Relaxed structures from a DFT study of the step Cl* + H* → HCl(g) (with both atoms from the first of two neighbouring top atoms that aren't dimerised (SiH-Cl and SiH-H); each site atom also has an outer H) on otherwise H-covered Si(001)-2×1

They can include metastable forms, forms that only their symmetry keeps from distorting, and reference structures, such as a clean host or a free molecule. Many lattices were held, and may come from another functional. Learned potentials proposed many of the starting structures, and made any amorphous part.

A slab (48 H and 112 Si atoms), relaxed in r2SCAN+rVV10 with the first 64 atoms held:
160
Lattice="15.3748 0 0 0 15.3748 0 0 0 20" pbc="T T F"
H 1.922 0.789 4.75
H 5.766 0.789 4.75
H 9.609 0.789 4.75
H 13.453 0.789 4.75
H 1.922 3.055 4.75
H 5.766 3.055 4.75
H 9.609 3.055 4.75
H 13.453 3.055 4.75
H 1.922 4.633 4.75
H 5.766 4.633 4.75
H 9.609 4.633 4.75
H 13.453 4.633 4.75
H 1.922 6.899 4.75
H 5.766 6.899 4.75
H 9.609 6.899 4.75
H 13.453 6.899 4.75
H 1.922 8.476 4.75
H 5.766 8.476 4.75
H 9.609 8.476 4.75
H 13.453 8.476 4.75
H 1.922 10.742 4.75
H 5.766 10.742 4.75
H 9.609 10.742 4.75
H 13.453 10.742 4.75
H 1.922 12.32 4.75
H 5.766 12.32 4.75
H 9.609 12.32 4.75
H 13.453 12.32 4.75
H 1.922 14.586 4.75
H 5.766 14.586 4.75
H 9.609 14.586 4.75
H 13.453 14.586 4.75
Si 1.922 1.922 5.718
Si 5.766 1.922 5.718
Si 9.609 1.922 5.718
Si 13.453 1.922 5.718
Si 1.922 5.766 5.718
Si 5.766 5.766 5.718
Si 9.609 5.766 5.718
Si 13.453 5.766 5.718
Si 1.922 9.609 5.718
Si 5.766 9.609 5.718
Si 9.609 9.609 5.718
Si 13.453 9.609 5.718
Si 1.922 13.453 5.718
Si 5.766 13.453 5.718
Si 9.609 13.453 5.718
Si 13.453 13.453 5.718
Si 0 1.922 7.077
Si 3.844 1.922 7.077
Si 7.687 1.922 7.077
Si 11.531 1.922 7.077
Si 0 5.766 7.077
Si 3.844 5.766 7.077
Si 7.687 5.766 7.077
Si 11.531 5.766 7.077
Si 0 9.609 7.077
Si 3.844 9.609 7.077
Si 7.687 9.609 7.077
Si 11.531 9.609 7.077
Si 0 13.453 7.077
Si 3.844 13.453 7.077
Si 7.687 13.453 7.077
Si 11.531 13.453 7.077
Si 3.876 0 8.433
Si 7.654 0 8.433
Si 11.562 0 8.434
Si 15.341 0 8.434
Si 3.878 3.844 8.433
Si 7.658 3.845 8.436
Si 11.557 3.845 8.436
Si 15.345 3.843 8.43
Si 3.877 7.687 8.432
Si 7.652 7.687 8.432
Si 11.565 7.687 8.428
Si 15.345 7.687 8.432
Si 3.878 11.531 8.433
Si 7.658 11.53 8.436
Si 11.557 11.53 8.436
Si 15.345 11.532 8.43
Si 1.921 0 9.705
Si 9.607 0 9.706
Si 1.923 3.843 9.705
Si 9.607 3.855 9.722
Si 1.923 7.687 9.705
Si 9.612 7.687 9.697
Si 1.923 11.532 9.705
Si 9.607 11.52 9.722
Si 5.765 0 9.873
Si 13.45 0 9.876
Si 5.766 3.844 9.874
Si 13.454 3.835 9.865
Si 5.764 7.687 9.874
Si 13.452 7.687 9.868
Si 5.766 11.531 9.874
Si 13.454 11.54 9.865
Si 1.921 1.922 11.02
Si 9.604 1.923 11.022
Si 1.925 5.765 11.018
Si 9.59 5.791 11.035
Si 1.925 9.61 11.018
Si 9.59 9.584 11.035
Si 1.921 13.453 11.02
Si 9.604 13.452 11.022
Si 5.766 1.921 11.273
Si 13.45 1.921 11.278
Si 5.775 5.765 11.272
Si 13.466 5.758 11.257
Si 5.775 9.61 11.272
Si 13.465 9.617 11.257
Si 5.766 13.453 11.273
Si 13.45 13.453 11.278
Si 0.11 1.922 12.513
Si 3.734 1.922 12.512
Si 7.794 1.928 12.517
Si 11.415 1.92 12.515
Si 11.429 5.725 12.49
Si 0.113 5.763 12.511
Si 3.739 5.765 12.509
Si 7.792 5.833 12.539
Si 7.792 9.541 12.54
Si 0.113 9.612 12.511
Si 3.739 9.609 12.509
Si 11.429 9.65 12.49
Si 7.794 13.447 12.517
Si 0.11 13.453 12.513
Si 3.734 13.453 12.511
Si 11.415 13.455 12.515
Si 0.718 0 13.731
Si 3.126 0 13.73
Si 8.398 0 13.732
Si 10.806 0 13.736
Si 0.721 3.843 13.731
Si 3.128 3.845 13.729
Si 10.79 3.833 13.739
Si 8.38 3.869 13.72
Si 0.719 7.687 13.726
Si 3.129 7.687 13.727
Si 11.122 7.687 13.722
Si 0.721 11.532 13.731
Si 3.128 11.53 13.729
Si 8.38 11.506 13.72
Si 10.79 11.542 13.739
Si 7.873 7.687 14.049
H 9.586 7.687 14.266
H 0.183 0 15.125
H 3.659 0 15.124
H 7.866 0 15.127
H 11.344 0 15.128
H 0.184 3.846 15.124
H 3.661 3.845 15.123
H 7.864 3.852 15.121
H 11.337 3.853 15.127
H 0.181 7.687 15.119
H 3.66 7.688 15.122
H 11.759 7.688 15.071
H 0.184 11.528 15.124
H 3.661 11.53 15.123
H 7.864 11.523 15.121
H 11.337 11.523 15.127

A slab (48 H and 112 Si atoms), relaxed in rev-vdW-DF2 with the first 64 atoms held:
160
Lattice="15.3748 0 0 0 15.3748 0 0 0 20" pbc="T T F"
H 1.922 0.789 4.75
H 5.766 0.789 4.75
H 9.609 0.789 4.75
H 13.453 0.789 4.75
H 1.922 3.055 4.75
H 5.766 3.055 4.75
H 9.609 3.055 4.75
H 13.453 3.055 4.75
H 1.922 4.633 4.75
H 5.766 4.633 4.75
H 9.609 4.633 4.75
H 13.453 4.633 4.75
H 1.922 6.899 4.75
H 5.766 6.899 4.75
H 9.609 6.899 4.75
H 13.453 6.899 4.75
H 1.922 8.476 4.75
H 5.766 8.476 4.75
H 9.609 8.476 4.75
H 13.453 8.476 4.75
H 1.922 10.742 4.75
H 5.766 10.742 4.75
H 9.609 10.742 4.75
H 13.453 10.742 4.75
H 1.922 12.32 4.75
H 5.766 12.32 4.75
H 9.609 12.32 4.75
H 13.453 12.32 4.75
H 1.922 14.586 4.75
H 5.766 14.586 4.75
H 9.609 14.586 4.75
H 13.453 14.586 4.75
Si 1.922 1.922 5.718
Si 5.766 1.922 5.718
Si 9.609 1.922 5.718
Si 13.453 1.922 5.718
Si 1.922 5.766 5.718
Si 5.766 5.766 5.718
Si 9.609 5.766 5.718
Si 13.453 5.766 5.718
Si 1.922 9.609 5.718
Si 5.766 9.609 5.718
Si 9.609 9.609 5.718
Si 13.453 9.609 5.718
Si 1.922 13.453 5.718
Si 5.766 13.453 5.718
Si 9.609 13.453 5.718
Si 13.453 13.453 5.718
Si 0 1.922 7.077
Si 3.844 1.922 7.077
Si 7.687 1.922 7.077
Si 11.531 1.922 7.077
Si 0 5.766 7.077
Si 3.844 5.766 7.077
Si 7.687 5.766 7.077
Si 11.531 5.766 7.077
Si 0 9.609 7.077
Si 3.844 9.609 7.077
Si 7.687 9.609 7.077
Si 11.531 9.609 7.077
Si 0 13.453 7.077
Si 3.844 13.453 7.077
Si 7.687 13.453 7.077
Si 11.531 13.453 7.077
Si 3.875 0 8.444
Si 7.652 0 8.444
Si 11.561 0 8.445
Si 15.34 0 8.446
Si 3.879 3.843 8.444
Si 7.657 3.845 8.447
Si 11.557 3.845 8.447
Si 15.346 3.842 8.442
Si 3.878 7.687 8.443
Si 7.651 7.687 8.443
Si 11.566 7.687 8.439
Si 15.346 7.687 8.443
Si 3.879 11.531 8.444
Si 7.658 11.53 8.447
Si 11.557 11.529 8.447
Si 15.346 11.532 8.442
Si 1.92 0 9.729
Si 9.606 0 9.729
Si 1.924 3.842 9.727
Si 9.606 3.856 9.745
Si 1.925 7.687 9.728
Si 9.613 7.687 9.717
Si 1.925 11.533 9.727
Si 9.606 11.519 9.745
Si 5.763 0 9.892
Si 13.45 0 9.895
Si 5.767 3.844 9.894
Si 13.455 3.834 9.883
Si 5.764 7.687 9.895
Si 13.453 7.687 9.887
Si 5.767 11.531 9.894
Si 13.455 11.54 9.883
Si 1.921 1.921 11.054
Si 9.603 1.923 11.054
Si 1.927 5.764 11.051
Si 9.588 5.793 11.067
Si 1.927 9.61 11.051
Si 9.588 9.582 11.067
Si 1.921 13.453 11.053
Si 9.603 13.452 11.054
Si 5.766 1.921 11.3
Si 13.45 1.922 11.305
Si 5.778 5.764 11.301
Si 13.468 5.758 11.284
Si 5.778 9.61 11.301
Si 13.468 9.617 11.284
Si 5.766 13.453 11.3
Si 13.45 13.453 11.305
Si 11.433 5.723 12.527
Si 0.112 5.763 12.55
Si 3.744 5.765 12.548
Si 0.112 9.612 12.55
Si 3.744 9.61 12.548
Si 11.432 9.652 12.527
Si 0.106 1.922 12.553
Si 3.737 1.921 12.552
Si 7.791 1.928 12.556
Si 11.417 1.919 12.553
Si 7.79 5.841 12.584
Si 7.79 9.533 12.584
Si 7.79 13.446 12.556
Si 0.106 13.453 12.553
Si 3.737 13.453 12.552
Si 11.417 13.455 12.553
Si 0.713 0 13.783
Si 3.13 0 13.782
Si 8.392 0 13.784
Si 10.809 0 13.786
Si 0.717 3.843 13.782
Si 3.134 3.845 13.78
Si 10.793 3.833 13.788
Si 8.374 3.871 13.768
Si 0.716 7.687 13.776
Si 3.135 7.687 13.777
Si 11.138 7.687 13.773
Si 0.717 11.532 13.782
Si 3.134 11.529 13.78
Si 8.374 11.503 13.768
Si 10.792 11.542 13.788
Si 7.855 7.687 14.125
H 9.594 7.687 14.319
H 11.794 7.688 15.127
H 0.167 -0.001 15.186
H 3.675 0 15.185
H 7.85 -0.001 15.188
H 11.359 0.001 15.187
H 0.169 3.847 15.184
H 3.678 3.846 15.184
H 7.849 3.852 15.18
H 11.353 3.853 15.185
H 0.167 7.687 15.178
H 3.679 7.688 15.181
H 0.169 11.527 15.184
H 3.678 11.53 15.184
H 7.849 11.522 15.18
H 11.352 11.523 15.185

A slab (48 H and 112 Si atoms), relaxed in PBEsol with the first 64 atoms held:
160
Lattice="15.3748 0 0 0 15.3748 0 0 0 20" pbc="T T F"
H 1.922 0.789 4.75
H 5.766 0.789 4.75
H 9.609 0.789 4.75
H 13.453 0.789 4.75
H 1.922 3.055 4.75
H 5.766 3.055 4.75
H 9.609 3.055 4.75
H 13.453 3.055 4.75
H 1.922 4.633 4.75
H 5.766 4.633 4.75
H 9.609 4.633 4.75
H 13.453 4.633 4.75
H 1.922 6.899 4.75
H 5.766 6.899 4.75
H 9.609 6.899 4.75
H 13.453 6.899 4.75
H 1.922 8.476 4.75
H 5.766 8.476 4.75
H 9.609 8.476 4.75
H 13.453 8.476 4.75
H 1.922 10.742 4.75
H 5.766 10.742 4.75
H 9.609 10.742 4.75
H 13.453 10.742 4.75
H 1.922 12.32 4.75
H 5.766 12.32 4.75
H 9.609 12.32 4.75
H 13.453 12.32 4.75
H 1.922 14.586 4.75
H 5.766 14.586 4.75
H 9.609 14.586 4.75
H 13.453 14.586 4.75
Si 1.922 1.922 5.718
Si 5.766 1.922 5.718
Si 9.609 1.922 5.718
Si 13.453 1.922 5.718
Si 1.922 5.766 5.718
Si 5.766 5.766 5.718
Si 9.609 5.766 5.718
Si 13.453 5.766 5.718
Si 1.922 9.609 5.718
Si 5.766 9.609 5.718
Si 9.609 9.609 5.718
Si 13.453 9.609 5.718
Si 1.922 13.453 5.718
Si 5.766 13.453 5.718
Si 9.609 13.453 5.718
Si 13.453 13.453 5.718
Si 0 1.922 7.077
Si 3.844 1.922 7.077
Si 7.687 1.922 7.077
Si 11.531 1.922 7.077
Si 0 5.766 7.077
Si 3.844 5.766 7.077
Si 7.687 5.766 7.077
Si 11.531 5.766 7.077
Si 0 9.609 7.077
Si 3.844 9.609 7.077
Si 7.687 9.609 7.077
Si 11.531 9.609 7.077
Si 0 13.453 7.077
Si 3.844 13.453 7.077
Si 7.687 13.453 7.077
Si 11.531 13.453 7.077
Si 3.878 0 8.431
Si 7.651 0 8.431
Si 11.564 0 8.432
Si 15.339 0 8.433
Si 3.88 3.844 8.433
Si 7.654 3.844 8.434
Si 11.56 3.845 8.435
Si 15.343 3.843 8.43
Si 3.879 7.687 8.431
Si 7.647 7.687 8.43
Si 11.568 7.687 8.427
Si 15.342 7.687 8.432
Si 3.88 11.53 8.433
Si 7.654 11.53 8.434
Si 11.56 11.53 8.435
Si 15.343 11.532 8.43
Si 1.922 0 9.703
Si 9.607 0 9.702
Si 1.923 3.843 9.703
Si 9.606 3.852 9.715
Si 1.923 7.687 9.703
Si 9.611 7.687 9.69
Si 1.923 11.531 9.703
Si 9.606 11.522 9.715
Si 5.764 0 9.872
Si 13.451 0 9.874
Si 5.767 3.845 9.875
Si 13.453 3.836 9.866
Si 5.763 7.687 9.876
Si 13.451 7.687 9.87
Si 5.767 11.53 9.875
Si 13.453 11.538 9.866
Si 1.921 1.921 11.019
Si 9.603 1.922 11.019
Si 1.925 5.765 11.018
Si 9.588 5.787 11.025
Si 1.925 9.61 11.018
Si 9.588 9.588 11.025
Si 1.921 13.453 11.019
Si 9.603 13.453 11.019
Si 5.766 1.921 11.27
Si 13.45 1.921 11.274
Si 5.779 5.766 11.274
Si 13.462 5.76 11.259
Si 5.779 9.608 11.274
Si 13.462 9.614 11.259
Si 5.765 13.454 11.27
Si 13.45 13.453 11.274
Si 0.108 1.921 12.508
Si 3.735 1.922 12.507
Si 7.792 1.927 12.512
Si 11.416 1.919 12.509
Si 11.42 5.723 12.485
Si 0.111 5.763 12.509
Si 3.742 5.766 12.505
Si 7.799 5.838 12.536
Si 7.799 9.536 12.536
Si 0.111 9.611 12.509
Si 3.742 9.609 12.505
Si 11.42 9.652 12.485
Si 7.792 13.447 12.512
Si 0.108 13.453 12.508
Si 3.735 13.453 12.508
Si 11.416 13.456 12.509
Si 0.721 0 13.723
Si 3.121 0 13.722
Si 8.402 0 13.724
Si 10.801 0 13.725
Si 0.724 3.842 13.722
Si 3.124 3.845 13.72
Si 10.781 3.829 13.729
Si 8.381 3.87 13.709
Si 0.723 7.687 13.72
Si 3.126 7.687 13.719
Si 11.085 7.687 13.71
Si 0.724 11.533 13.722
Si 3.124 11.53 13.72
Si 8.381 11.505 13.709
Si 10.781 11.545 13.729
Si 7.878 7.687 14.047
H 9.553 7.687 14.356
H 0.188 -0.001 15.133
H 3.653 0.001 15.132
H 7.873 -0.001 15.135
H 11.338 0.001 15.133
H 0.191 3.844 15.132
H 3.654 3.844 15.13
H 7.869 3.853 15.127
H 11.328 3.851 15.132
H 0.188 7.687 15.129
H 3.658 7.688 15.129
H 11.737 7.688 15.07
H 0.192 11.53 15.132
H 3.655 11.531 15.13
H 7.869 11.521 15.127
H 11.328 11.524 15.133
